Relaxed surfaces of Rb4Te14Fe16GeAs (Cm)

Miller indices refer to the conventional cell with roughly a = 11.1 Å, b = 11.1 Å, c = 14.9 Å, beta = 100.7°. A slab's termination, or an adsorbate's site, needn't be the most stable one. Unless it was free, the lattice is the bulk crystal's, which may come from another functional.

A (001) slab with CO2H added as an adsorbate (AsCFe16GeHO2Rb4Te14, net moment 0.8 μB), relaxed in r2SCAN with the first 20 atoms held:
40
Lattice="8.0907 0 0 -0.0155 8.0907 0 0 0 27.3794" pbc="T T F"
Te 2.054 2.058 6.704
Te 6.028 2.058 6.705
Te 2.047 6.032 6.705
Te 6.021 6.033 6.7
Fe 1.866 0 8.296
Fe -0.003 1.866 8.296
Fe 8.077 6.223 8.295
Fe 6.208 8.089 8.295
Fe 4.04 2.299 8.474
Fe 2.292 4.045 8.474
Fe 5.785 4.047 8.472
Fe 4.036 5.792 8.472
Te 4.046 -0.001 9.917
Te -0.008 4.046 9.917
As 4.04 4.047 10.246
Te 8.073 8.089 10.235
Rb 2.062 2.066 12.342
Rb 6.023 2.064 12.365
Rb 2.052 6.027 12.365
Rb 6.015 6.026 12.372
Te 0.007 0.007 14.554
Te 4.033 4.04 14.604
Te 4.037 0.015 14.98
Te 0.007 4.037 14.98
Fe 8.083 1.809 16.54
Fe 8.065 6.254 16.538
Fe 1.793 8.086 16.541
Fe 6.24 8.078 16.538
Fe 4.049 2.225 16.569
Fe 2.217 4.053 16.568
Fe 5.896 4.065 16.555
Fe 4.053 5.903 16.555
Ge 6.062 6.076 17.915
Te 2.014 2.018 18.224
Te 6.074 2.026 18.221
Te 2.012 6.077 18.221
C 6.005 6.008 19.909
O 6.864 6.888 20.471
O 5.299 5.276 20.55
H 6.777 6.788 21.434

A (001) slab with CO2H added as an adsorbate (AsCFe16GeHO2Rb4Te14, net moment 1 μB), relaxed in r2SCAN with the first 20 atoms held:
40
Lattice="8.0907 0 0 -0.0155 8.0907 0 0 0 27.3794" pbc="T T F"
Te 2.054 2.058 6.704
Te 6.028 2.058 6.705
Te 2.047 6.032 6.705
Te 6.021 6.033 6.7
Fe 1.866 0 8.296
Fe -0.003 1.866 8.296
Fe 8.077 6.223 8.295
Fe 6.208 8.089 8.295
Fe 4.04 2.299 8.474
Fe 2.292 4.045 8.474
Fe 5.785 4.047 8.472
Fe 4.036 5.792 8.472
Te 4.046 -0.001 9.917
Te -0.008 4.046 9.917
As 4.04 4.047 10.246
Te 8.073 8.089 10.235
Rb 2.062 2.066 12.342
Rb 6.023 2.064 12.365
Rb 2.052 6.027 12.365
Rb 6.015 6.026 12.372
Te 0.015 0.014 14.535
Te 4.026 4.033 14.614
Te 4.038 0.009 14.958
Te -0.004 4.043 14.99
Fe 1.818 0.001 16.523
Fe 8.072 1.799 16.531
Fe 4.04 5.918 16.547
Fe 8.077 6.279 16.52
Fe 6.237 8.075 16.5
Fe 4.035 2.2 16.569
Fe 5.887 4.036 16.569
Fe 2.209 4.054 16.576
Ge 6.073 6.078 17.868
Te 1.996 2.018 18.223
Te 6.063 1.984 18.214
Te 2.011 6.089 18.213
O 5.933 6.282 19.713
O 7.459 4.671 20.129
C 6.671 5.512 20.491
H 6.476 5.736 21.553
